Relaxed structures from a DFT study of these cases:
- an O vacancy with added N near the interface of amorphous Al2O3 on amorphous InGaZnO4
- an O vacancy near the interface of amorphous Al2O3 on amorphous InGaZnO4

They can include metastable forms and reference structures, such as a clean host or a free molecule. Learned potentials proposed many of the starting structures, and made any amorphous part.

A periodic cell (Al52Ga20In20NO157Zn20, charge +1), relaxed in r2SCAN:
270
Lattice="11 0 0 0 11 0 0 0 25.6374" pbc="T T T"
O 7.492 9.355 0.247
O 0.232 9.857 0.261
Ga 8.238 3.721 0.394
O 5.528 7.011 0.44
In 2.481 3.849 0.617
Zn 6.906 0.161 0.696
Zn 3.517 0.464 0.69
Ga 5.609 5.193 1.082
O 8.903 5.314 1.126
In 3.475 7.414 1.091
O 1.315 7.659 1.114
In 9.364 9.024 1.079
O 5.872 3.161 1.215
In 10.892 6.078 1.154
O 3.764 5.293 1.398
O 3.295 9.717 1.575
O 3.068 2.094 1.697
O 9.031 2.622 1.659
Zn 10.929 2.805 1.734
O 0.364 0.889 1.785
Zn 1.421 9.578 1.862
O 0.875 4.415 2.193
O 5.759 0.214 2.334
O 9.63 7.486 2.546
O 8.749 10.534 2.468
Ga 5.753 2.035 2.604
O 6.351 5.529 2.839
Zn 8.412 5.775 2.999
Ga 10.324 0.217 3.134
O 4.293 7.638 3.06
Ga 2.82 1.949 3.495
O 0.377 9.66 3.518
In 4.245 9.811 3.474
Zn 8.811 2.816 3.572
O 1.066 6.665 3.696
O 7.127 1.999 3.834
O 4.57 2.627 3.919
Zn 4.978 4.638 3.983
Ga 1.317 4.825 3.99
Ga 10.731 7.905 3.981
O 2.889 0.28 4.188
In 7.356 10.857 4.173
O 9.339 4.501 4.272
Zn 2.891 7.05 4.293
In 6.013 7.269 4.309
O 1.577 2.951 4.351
O 10.066 1.406 4.509
O 6.002 9.331 4.456
O 3.191 5.12 4.576
O 7.917 6.842 4.998
O 2.96 8.767 5.13
Zn 1.584 10.104 5.066
Ga 5.703 2.379 5.529
O 6.181 4.183 5.523
O 8.766 10.021 5.5
Zn 0.113 2.907 5.684
O 10.644 8.067 5.775
O 0.838 4.876 5.915
O 6.568 0.845 5.967
In 8.284 4.945 5.989
O 5.027 6.777 6.126
In 2.78 4.032 6.42
In 9.757 0.507 6.529
O 4.128 2.311 6.604
In 8.662 8.198 6.607
O 0.814 10.711 6.742
Zn 0.284 6.503 6.77
O 9.701 2.607 7.033
In 3.877 8.268 6.954
Zn 2.736 0.898 7.11
O 1.485 2.495 7.188
O 4.127 10.365 7.33
Zn 5.648 5.363 7.376
O 9.391 6.269 7.404
O 1.736 7.662 7.623
In 6.341 10.795 7.702
O 7.412 4.406 7.809
O 7.016 8.777 7.787
Ga 0.802 9.271 7.927
O 3.997 4.495 8.052
O 8.421 0.388 8.181
In 8.078 2.536 8.53
Ga 4.399 2.693 8.569
O 10.1 9.025 8.63
O 6.065 1.863 8.651
In 0.24 3.045 8.806
Zn 8.509 5.507 9.046
O 3.326 1.147 9.119
O 4.195 8.298 9.064
Ga 3.864 10.19 9.249
O 5.941 6.094 9.262
O 1.942 9.746 9.367
O 10.932 1.106 9.525
O 9.437 3.809 9.649
Zn 2.25 7.58 9.586
In 6.313 8.128 9.658
O 5.693 10.372 9.83
O 1.699 3.908 9.993
In 9.345 10.939 10.046
Zn 1.638 0.522 10.091
O 8.311 7.068 10.24
Ga 9.98 7.903 10.154
Ga 4.696 5.275 10.321
O 4.542 3.409 10.392
O 0.482 6.922 10.376
Zn 6.099 1.274 10.556
O 8.052 1.53 10.598
O 3.207 6.393 10.766
Ga 2.878 3.019 11.189
O 9.745 9.365 11.326
In 1.209 5.334 11.587
O 2.187 1.405 11.668
In 9.207 2.869 11.716
O 3.433 9.36 11.78
O 5.447 5.923 12.004
Zn 7.538 6.294 11.975
Ga 4.25 7.502 11.956
O 5.938 8.47 11.965
O 5.217 1.223 12.236
O 10.998 3.66 12.248
O 8.149 4.556 12.391
Zn 5.05 10.322 12.357
O 2.831 4.234 12.547
O 10.12 1.058 12.725
Ga 0.94 1.286 12.992
Ga 9.83 8.972 13.138
O 8.352 7.748 13.264
Ga 2.33 9.139 13.275
Zn 4.363 4.893 13.412
O 0.588 8.314 13.393
O 3.281 7.382 13.492
O 0.573 5.65 13.617
Ga 5.943 2.053 13.663
O 7.798 2.193 13.741
Ga 6.734 8.457 13.756
O 1.586 10.78 13.845
O 5.894 3.859 14.009
Al 0.114 4.007 14.033
Al 7.78 4.061 14.04
O 6.294 10.207 14.049
O 1.002 2.495 14.327
Al 0.693 7.024 14.622
O 9.541 9.974 14.636
In 9.34 1.104 14.763
O 9.481 3.784 14.804
O 7.514 5.578 15.042
O 3.173 9.274 15.082
O 5.776 7.621 15.215
O 4.153 5.73 15.331
Al 3.672 7.542 15.304
O 5.347 1.474 15.36
O 10.283 7.314 15.625
Al 2.002 10.498 15.567
Al 6.221 10.959 15.644
O 2.01 6.809 15.735
O 3.118 3.439 15.809
Al 5.855 5.717 15.79
O 0.711 4.295 16.013
Al 8.718 6.55 15.968
Al 1.471 2.549 16.056
Al 2.481 5.081 16.072
Al 9.888 9.043 16.138
O 7.855 0.355 16.208
O 2.317 1.029 16.292
O 8.219 8.271 16.339
O 0.565 9.722 16.331
Al 4.647 2.802 16.382
O 10.608 1.903 16.503
Al 9.914 3.625 16.611
O 5.801 4.133 16.745
O 5.571 9.786 16.78
Al 6.542 8.246 16.886
O 9.045 5.217 17.129
O 8.159 2.868 17.166
O 3.994 7.694 17.3
O 6.694 6.399 17.361
Al 7.377 4.399 17.498
Al 7.925 1.225 17.739
O 2.808 10.235 17.745
Al 4.241 9.341 17.845
O 4.348 2.01 17.917
O 2.534 5.237 17.855
O 1.612 2.625 18.05
Al 1.076 9.663 18.029
Al 2.704 1.115 18.125
Al 2.765 6.9 18.33
O 10.178 9.173 18.406
O 10.417 3.596 18.454
O 1.414 8.014 18.533
O 6.516 0.626 18.644
Al 10.918 1.829 18.551
O 9.333 0.879 18.739
Al 1.242 4.312 18.722
O 6.738 8.544 18.682
O 0.877 0.245 18.808
O 0.239 5.817 19.036
Al 9.545 5.093 19.126
Al 7.247 6.871 19.082
O 7.653 4.696 19.229
O 8.992 6.881 19.233
Al 10.719 7.542 19.158
Al 5.146 1.611 19.469
O 4.569 9.384 19.647
Al 9.482 10.349 19.607
Al 6.382 10.033 19.756
O 3.37 0.986 19.88
O 3.507 6.696 19.95
O 6.047 6.327 20.316
O 0.455 1.986 20.378
O 5.936 2.939 20.522
O 1.974 4.228 20.463
O 7.996 10.158 20.475
Al 0.947 0.277 20.684
Al 6.584 4.621 20.652
Al 4.873 7.731 20.763
O 2.072 9.855 20.838
O 5.59 0.437 20.866
O 9.807 4.796 20.879
O 10.993 7.774 20.9
Al 3.763 10.56 20.901
O 10.419 10.448 21.062
Al 2.812 5.622 21.155
Al 1.218 2.995 21.541
O 6.186 8.769 21.45
Al 10.836 6.118 21.602
Al 1.591 8.321 21.749
Al 6.561 1.693 21.906
O 3.522 8.17 21.981
O 1.564 6.396 22.081
Al 7.566 9.63 22.109
O 7.385 4.765 22.25
O 8.283 2.271 22.304
O 4.121 5.04 22.326
Al 9.138 4.104 22.404
O 0.975 0.566 22.499
O 2.646 2.543 22.598
O 0.064 3.64 22.688
O 3.842 10.946 22.727
Al 10.572 10.307 22.859
O 6.884 0.056 23.014
O 9.771 6.014 23.017
O 9.012 9.088 22.991
Al 4.059 3.421 23.148
O 5.577 2.514 23.172
N 4.886 6.072 23.209
Al 2.444 0.863 23.318
O 0.737 8.943 23.275
Al 6.622 5.565 23.634
Al 4.028 7.718 23.587
Al 5.279 10.68 23.743
Al 9.18 7.466 23.761
Al 8.704 1.723 23.951
O 7.465 7.077 24.121
O 9.995 0.519 24.218
O 5.268 8.939 24.177
O 9.255 3.52 24.352
Al 0.057 3.812 24.415
O 2.736 7.888 24.731
O 4.013 3.358 24.878
O 2.115 0.46 24.961
Al 0.974 8.357 24.998
Al 5.704 2.551 25.077
O 6.657 4.51 25.093
O 5.151 0.701 25.204
O 7.461 1.836 25.221
O 0.959 5.072 25.203
O 10.189 7.634 25.211
Al 6.49 8.127 25.181
O 0.592 2.505 25.443
Al 0.426 0.677 25.556

A periodic cell (Al52Ga20In20NO157Zn20, charge +2, net moment 1 μB), relaxed in r2SCAN:
270
Lattice="11 0 0 0 11 0 0 0 25.6374" pbc="T T T"
O 0.226 9.9 0.264
Ga 8.354 3.658 0.375
O 7.538 9.401 0.366
In 2.525 3.866 0.502
Zn 6.866 0.207 0.668
Zn 3.585 0.46 0.706
O 8.961 5.269 1.112
In 10.923 6.066 1.117
O 1.293 7.682 1.113
O 5.798 3.085 1.215
Ga 5.623 4.981 1.173
O 3.823 5.376 1.246
In 3.39 7.47 1.161
In 9.42 9.027 1.176
O 3.08 2.152 1.632
O 3.314 9.693 1.581
O 9.097 2.57 1.66
O 0.432 0.884 1.802
Zn 0.001 2.809 1.754
Zn 1.448 9.719 1.855
O 5.584 0.218 2.155
O 0.943 4.433 2.154
Ga 5.768 1.959 2.625
O 9.708 7.431 2.571
O 8.851 10.474 2.625
O 6.396 5.518 2.799
Zn 8.49 5.738 2.998
O 4.453 7.642 2.998
Ga 10.423 0.236 3.205
Ga 2.864 1.957 3.438
In 4.368 9.834 3.441
O 0.459 9.648 3.537
Zn 8.827 2.748 3.578
O 1.23 6.677 3.672
O 7.161 1.859 3.803
O 4.615 2.61 3.921
Ga 1.39 4.821 3.954
Ga 10.858 7.868 3.972
O 2.942 0.269 4.089
Zn 5.082 4.631 4.074
O 1.623 2.936 4.314
O 9.333 4.446 4.259
Zn 3.051 7.034 4.319
In 6.133 7.322 4.337
O 6.165 9.384 4.38
In 7.612 10.853 4.42
O 3.266 5.094 4.546
O 10.072 1.407 4.551
O 7.998 6.828 5.025
Zn 1.711 10.072 5.04
O 3.135 8.769 5.109
O 6.263 4.094 5.528
Ga 5.716 2.31 5.561
Zn 0.098 2.813 5.637
O 0.851 4.819 5.843
O 10.742 8 5.759
O 8.938 10.073 5.812
In 8.334 4.914 6.003
O 6.664 0.855 6.078
O 5.094 6.732 6.092
In 2.774 3.952 6.357
O 4.115 2.234 6.572
Zn 0.359 6.432 6.748
In 8.793 8.165 6.718
O 0.996 10.637 6.754
In 9.944 0.438 7.006
In 3.99 8.235 6.978
Zn 2.75 0.824 7.117
O 9.704 2.571 7.101
O 1.468 2.452 7.158
Zn 5.664 5.332 7.408
O 9.475 6.187 7.403
O 4.214 10.319 7.379
O 1.866 7.552 7.588
O 7.432 4.419 7.825
O 7.024 8.721 7.797
In 6.405 10.768 7.81
Ga 0.911 9.14 7.872
O 3.989 4.447 7.981
O 8.4 0.355 8.473
Ga 4.362 2.667 8.539
O 10.187 8.865 8.472
In 8.039 2.539 8.566
O 6.028 1.862 8.652
In 0.235 3.051 8.776
O 3.307 1.119 9.1
Zn 8.548 5.51 9.052
O 4.234 8.245 9.099
O 10.891 0.988 9.261
O 5.935 6.047 9.297
Ga 3.877 10.136 9.29
O 1.967 9.676 9.358
Zn 2.277 7.501 9.582
O 9.457 3.821 9.666
In 6.34 8.091 9.678
O 5.671 10.372 9.925
Zn 1.594 0.488 9.974
O 1.653 3.907 10.003
Ga 10.004 7.933 10.1
O 8.332 7.074 10.229
O 4.502 3.377 10.381
Ga 4.708 5.239 10.376
O 0.487 6.918 10.389
In 9.347 0.2 10.459
Zn 5.987 1.366 10.575
O 7.914 1.742 10.683
O 3.198 6.334 10.796
Ga 2.834 2.998 11.173
O 9.747 9.353 11.301
O 2.087 1.387 11.571
In 1.192 5.328 11.625
In 9.146 3.048 11.72
O 3.44 9.322 11.768
O 5.422 5.881 12.048
Zn 7.514 6.37 11.995
Ga 4.239 7.468 11.976
O 5.944 8.409 11.993
O 5.168 1.206 12.277
O 10.985 3.632 12.307
Zn 5.081 10.29 12.299
O 10.065 0.997 12.427
O 8.122 4.656 12.476
O 2.788 4.162 12.578
Ga 0.858 1.266 12.899
Ga 9.815 8.948 13.121
Ga 2.304 9.115 13.243
O 8.332 7.767 13.284
Zn 4.332 4.834 13.432
O 0.556 8.289 13.404
O 3.237 7.361 13.491
O 0.531 5.627 13.643
Ga 5.956 2.007 13.684
O 7.823 2.197 13.754
Ga 6.709 8.448 13.809
O 1.522 10.766 13.768
O 5.874 3.811 14.03
Al 0.043 3.996 14.101
Al 7.724 4.087 14.094
O 6.287 10.206 14.06
O 0.711 2.329 14.364
Al 0.642 7.01 14.643
O 9.527 10.003 14.602
In 9.338 1.114 14.783
O 9.402 3.822 14.877
O 7.444 5.6 15.076
O 3.103 9.268 15.063
O 5.714 7.621 15.237
O 4.105 5.706 15.323
Al 3.622 7.534 15.301
O 5.336 1.456 15.379
Al 1.917 10.492 15.495
O 10.223 7.298 15.64
O 1.967 6.788 15.744
Al 6.204 10.941 15.665
O 3.046 3.388 15.763
Al 5.795 5.727 15.831
O 0.673 4.254 15.982
Al 8.66 6.535 16.016
Al 1.378 2.506 16.062
Al 2.445 5.049 16.052
Al 9.831 9.039 16.123
O 7.84 0.352 16.226
O 2.234 0.992 16.276
O 8.162 8.275 16.333
O 0.511 9.716 16.306
Al 4.592 2.784 16.368
O 10.503 1.893 16.559
Al 9.786 3.599 16.681
O 5.715 4.134 16.773
O 5.541 9.775 16.799
Al 6.498 8.229 16.927
O 8.944 5.205 17.203
O 8.056 2.879 17.262
O 3.943 7.691 17.284
O 6.619 6.401 17.395
Al 7.249 4.403 17.612
Al 7.885 1.211 17.765
O 2.494 5.21 17.835
Al 4.196 9.332 17.84
O 2.77 10.227 17.77
O 4.286 1.985 17.904
O 1.544 2.597 18.036
Al 1.035 9.64 18
Al 2.649 1.088 18.111
Al 2.709 6.886 18.302
O 10.148 9.148 18.399
O 10.349 3.576 18.489
O 1.365 7.999 18.516
O 6.466 0.597 18.644
Al 10.87 1.811 18.59
Al 1.175 4.303 18.689
O 6.701 8.518 18.716
O 0.833 0.208 18.816
O 9.289 0.872 18.77
O 0.172 5.795 18.98
Al 7.202 6.822 19.148
Al 9.467 5.106 19.152
Al 10.688 7.515 19.18
O 7.469 4.802 19.336
O 8.951 6.896 19.27
Al 5.104 1.592 19.449
Al 9.488 10.329 19.59
O 4.547 9.389 19.652
Al 6.37 10.025 19.746
O 3.33 0.976 19.886
O 3.456 6.742 19.92
O 0.436 1.925 20.404
O 1.911 4.205 20.393
O 5.979 6.437 20.414
O 7.992 10.158 20.443
O 5.958 2.889 20.469
Al 0.957 0.213 20.684
Al 4.833 7.801 20.718
Al 6.235 4.683 20.812
O 5.578 0.419 20.881
O 9.749 4.795 20.884
O 0.04 7.653 20.928
O 2.098 9.779 20.872
Al 3.752 10.567 20.898
O 10.428 10.379 21.049
Al 2.928 5.503 21.074
Al 1.227 2.979 21.503
O 6.163 8.829 21.5
Al 10.934 5.975 21.629
Al 1.618 8.207 21.746
Al 6.635 1.727 21.768
O 4.382 4.722 21.821
O 1.684 6.286 22.064
O 3.6 8.084 22.051
Al 7.602 9.655 22.075
O 8.301 2.358 22.238
O 7.261 4.824 22.35
Al 9.067 4.122 22.386
O 0.984 0.485 22.507
O 2.636 2.501 22.577
O 0.116 3.711 22.637
O 3.83 10.923 22.727
Al 10.589 10.277 22.847
Al 4.128 3.368 22.94
O 7.072 0.166 22.973
O 9.823 5.988 23.037
O 9.028 9.108 22.982
O 5.575 2.323 23.109
Al 2.434 0.85 23.324
O 0.713 8.856 23.271
Al 5.376 10.996 23.614
Al 9.335 7.502 23.721
Al 4.059 8.179 23.697
Al 6.769 5.634 23.816
Al 8.654 1.661 23.861
O 9.992 0.522 24.182
N 5.136 6.633 24.239
O 7.623 7.162 24.156
O 5.412 9.263 24.173
O 9.264 3.518 24.296
Al 0.066 3.833 24.362
O 4.11 3.52 24.705
O 2.771 8.149 24.817
O 2.134 0.487 24.982
Al 5.705 2.585 25.04
Al 6.639 8.341 25.022
Al 0.968 8.42 25.031
O 5.152 0.811 25.168
O 7.478 1.881 25.201
O 6.709 4.522 25.192
O 0.998 5.085 25.153
O 10.215 7.665 25.242
O 0.58 2.53 25.42
Al 0.428 0.711 25.542
O 5.452 7.021 25.585

A periodic cell (Al52Ga20In20NO157Zn20, charge +2, net moment 1 μB), relaxed in r2SCAN:
270
Lattice="11 0 0 0 11 0 0 0 25.6374" pbc="T T T"
Ga 8.119 3.65 0.274
O 7.5 9.34 0.262
O 0.227 9.827 0.257
O 5.545 7.013 0.449
Zn 6.764 0.076 0.649
In 2.495 3.848 0.614
Zn 3.547 0.439 0.719
Ga 5.61 5.201 1.098
In 3.497 7.426 1.093
O 1.327 7.638 1.104
In 9.371 9.009 1.113
O 5.91 3.151 1.197
O 8.944 5.128 1.202
In 10.952 6.052 1.189
O 3.768 5.297 1.397
O 3.294 9.66 1.561
O 3.026 2.091 1.691
O 9.081 2.907 1.709
O 0.275 0.853 1.767
Zn 0.021 2.754 1.758
Zn 1.431 9.547 1.848
O 5.529 0.241 2.157
O 0.891 4.386 2.217
O 9.666 7.392 2.534
Ga 5.793 1.994 2.586
O 8.806 10.425 2.603
O 6.383 5.518 2.844
Zn 8.413 5.755 3.082
O 4.362 7.637 3.069
Ga 10.38 0.163 3.216
In 4.317 9.812 3.439
Ga 2.881 1.928 3.5
O 0.431 9.603 3.528
O 7.214 1.817 3.72
Zn 8.836 2.765 3.685
O 1.14 6.631 3.669
O 4.638 2.594 3.918
Zn 5.033 4.627 4.025
Ga 1.36 4.79 4.006
Ga 10.784 7.836 3.973
O 2.926 0.244 4.153
O 9.325 4.475 4.303
Zn 2.959 7.03 4.305
In 6.072 7.301 4.325
O 1.641 2.916 4.373
O 6.116 9.374 4.385
In 7.559 10.834 4.399
O 10.089 1.407 4.512
O 3.231 5.096 4.588
O 7.966 6.847 5.016
O 3.059 8.742 5.149
Zn 1.657 10.047 5.052
O 6.242 4.101 5.511
Ga 5.681 2.333 5.58
Zn 0.112 2.765 5.673
O 10.698 7.992 5.757
O 8.915 10.087 5.789
O 0.822 4.806 5.891
In 8.289 4.941 6.022
O 6.646 0.877 6.056
O 5.098 6.74 6.127
In 2.757 3.971 6.399
O 4.094 2.248 6.588
In 8.756 8.179 6.71
Zn 0.32 6.434 6.767
O 0.964 10.638 6.766
In 9.917 0.409 7.038
In 3.967 8.233 6.979
Zn 2.745 0.818 7.114
O 9.694 2.541 7.102
O 1.467 2.444 7.192
Zn 5.646 5.344 7.42
O 9.428 6.209 7.417
O 4.2 10.323 7.381
O 1.831 7.547 7.603
O 7.404 4.41 7.837
O 7.005 8.743 7.791
In 6.379 10.785 7.795
Ga 0.898 9.143 7.887
O 3.984 4.454 8.016
O 8.372 0.351 8.487
O 10.164 8.888 8.47
In 8.032 2.538 8.566
Ga 4.348 2.668 8.557
O 6.017 1.863 8.65
In 0.225 3.053 8.791
O 3.302 1.117 9.107
Zn 8.509 5.518 9.064
O 4.221 8.251 9.1
O 10.87 0.992 9.281
O 5.938 6.058 9.308
Ga 3.868 10.14 9.297
O 1.956 9.682 9.365
Zn 2.268 7.511 9.585
O 9.445 3.832 9.656
In 6.33 8.109 9.673
O 5.664 10.376 9.928
Zn 1.583 0.497 9.971
O 1.662 3.913 9.995
Ga 9.989 7.947 10.096
O 8.317 7.094 10.231
O 4.504 3.378 10.396
Ga 4.701 5.243 10.374
O 0.472 6.933 10.376
In 9.33 0.209 10.48
Zn 5.981 1.375 10.575
O 7.909 1.755 10.69
O 3.192 6.344 10.797
Ga 2.83 3.005 11.183
O 9.74 9.363 11.306
O 2.087 1.389 11.568
In 1.199 5.348 11.602
In 9.15 3.065 11.714
O 3.449 9.333 11.763
O 5.416 5.893 12.046
Zn 7.502 6.387 11.991
Ga 4.242 7.478 11.975
O 5.954 8.418 11.995
O 5.16 1.217 12.276
O 10.993 3.656 12.272
Zn 5.089 10.302 12.292
O 10.071 1.019 12.448
O 8.12 4.673 12.46
O 2.786 4.179 12.578
Ga 0.873 1.262 12.907
Ga 9.829 8.958 13.124
Ga 2.323 9.137 13.246
O 8.346 7.773 13.296
Zn 4.33 4.845 13.436
O 0.577 8.311 13.383
O 3.246 7.379 13.494
O 0.543 5.651 13.621
Ga 5.951 2.027 13.675
O 7.818 2.21 13.738
Ga 6.724 8.471 13.8
O 1.547 10.779 13.785
O 5.88 3.832 14.019
Al 0.081 4.01 14.061
Al 7.737 4.092 14.076
O 6.298 10.226 14.053
O 0.788 2.372 14.334
Al 0.67 7.031 14.621
O 9.55 10.031 14.592
In 9.336 1.142 14.775
O 9.438 3.811 14.823
O 7.469 5.598 15.074
O 3.128 9.283 15.066
O 5.74 7.635 15.232
O 4.122 5.73 15.325
Al 3.633 7.55 15.304
O 5.351 1.481 15.377
Al 1.951 10.51 15.516
O 10.253 7.345 15.611
O 1.979 6.804 15.739
Al 6.214 10.964 15.658
O 3.077 3.42 15.76
Al 5.813 5.751 15.82
Al 1.42 2.528 16.042
O 0.692 4.273 15.956
Al 8.696 6.572 15.968
Al 2.457 5.071 16.053
Al 9.856 9.079 16.113
O 7.854 0.36 16.217
O 2.279 1.02 16.271
O 8.187 8.302 16.312
O 0.531 9.748 16.315
Al 4.62 2.813 16.369
O 10.558 1.91 16.532
Al 9.867 3.634 16.627
O 5.758 4.157 16.757
O 5.547 9.796 16.787
Al 6.521 8.263 16.9
O 9.027 5.24 17.133
O 8.122 2.891 17.167
O 3.962 7.702 17.288
O 6.672 6.421 17.378
Al 7.343 4.427 17.499
Al 7.903 1.244 17.744
O 2.503 5.229 17.836
Al 4.208 9.348 17.84
O 2.782 10.248 17.756
O 4.311 2.024 17.904
O 1.582 2.627 18.034
Al 1.049 9.677 18.014
Al 2.676 1.117 18.112
Al 2.729 6.899 18.311
O 10.154 9.187 18.4
O 10.4 3.613 18.452
O 1.385 8.024 18.509
O 6.487 0.643 18.637
Al 10.89 1.838 18.559
Al 1.226 4.311 18.73
O 6.727 8.561 18.689
O 0.843 0.252 18.808
O 9.301 0.903 18.757
O 0.23 5.825 19.049
Al 9.528 5.109 19.126
Al 7.235 6.889 19.094
O 7.635 4.717 19.229
O 8.979 6.894 19.239
Al 10.704 7.557 19.153
Al 5.113 1.625 19.456
O 4.553 9.392 19.642
Al 9.466 10.362 19.601
Al 6.363 10.054 19.75
O 3.348 0.995 19.87
O 3.484 6.704 19.928
O 6.029 6.345 20.322
O 0.442 1.991 20.383
O 5.909 2.954 20.509
O 1.971 4.223 20.459
O 7.978 10.164 20.466
Al 6.562 4.634 20.644
Al 0.926 0.277 20.686
Al 4.852 7.746 20.748
O 2.049 9.852 20.829
O 5.574 0.453 20.863
O 9.796 4.794 20.874
O 10.98 7.781 20.896
Al 3.732 10.565 20.882
Al 2.801 5.628 21.14
O 10.397 10.452 21.062
Al 1.212 2.997 21.542
O 6.16 8.787 21.462
Al 10.824 6.12 21.588
Al 1.578 8.315 21.741
Al 6.545 1.713 21.874
O 3.505 8.163 21.972
O 1.551 6.391 22.07
Al 7.565 9.627 22.097
O 7.374 4.766 22.238
O 8.267 2.268 22.274
O 4.112 5.044 22.313
Al 9.129 4.097 22.391
O 0.964 0.546 22.509
O 2.634 2.534 22.602
O 0.052 3.631 22.69
O 3.821 10.933 22.704
Al 10.561 10.285 22.852
O 6.901 0.065 23.011
O 9.768 6.009 23.013
O 9.002 9.076 22.988
Al 4.047 3.424 23.132
O 5.574 2.526 23.161
N 4.867 6.067 23.208
Al 2.434 0.851 23.326
O 0.716 8.916 23.278
Al 6.607 5.581 23.606
Al 4.017 7.713 23.577
Al 5.272 10.661 23.681
Al 9.184 7.46 23.761
Al 8.674 1.669 23.902
O 7.468 7.072 24.121
O 9.972 0.488 24.208
O 5.266 8.934 24.172
O 9.227 3.499 24.326
Al 0.034 3.783 24.417
O 2.733 7.873 24.726
O 4.005 3.35 24.867
O 2.121 0.45 24.977
Al 0.972 8.33 24.994
O 5.135 0.695 25.13
Al 5.657 2.518 25.056
O 6.639 4.547 25.078
O 7.469 1.84 25.233
O 0.946 5.034 25.219
O 10.165 7.591 25.242
Al 6.492 8.124 25.172
O 0.547 2.469 25.443
Al 0.414 0.644 25.538
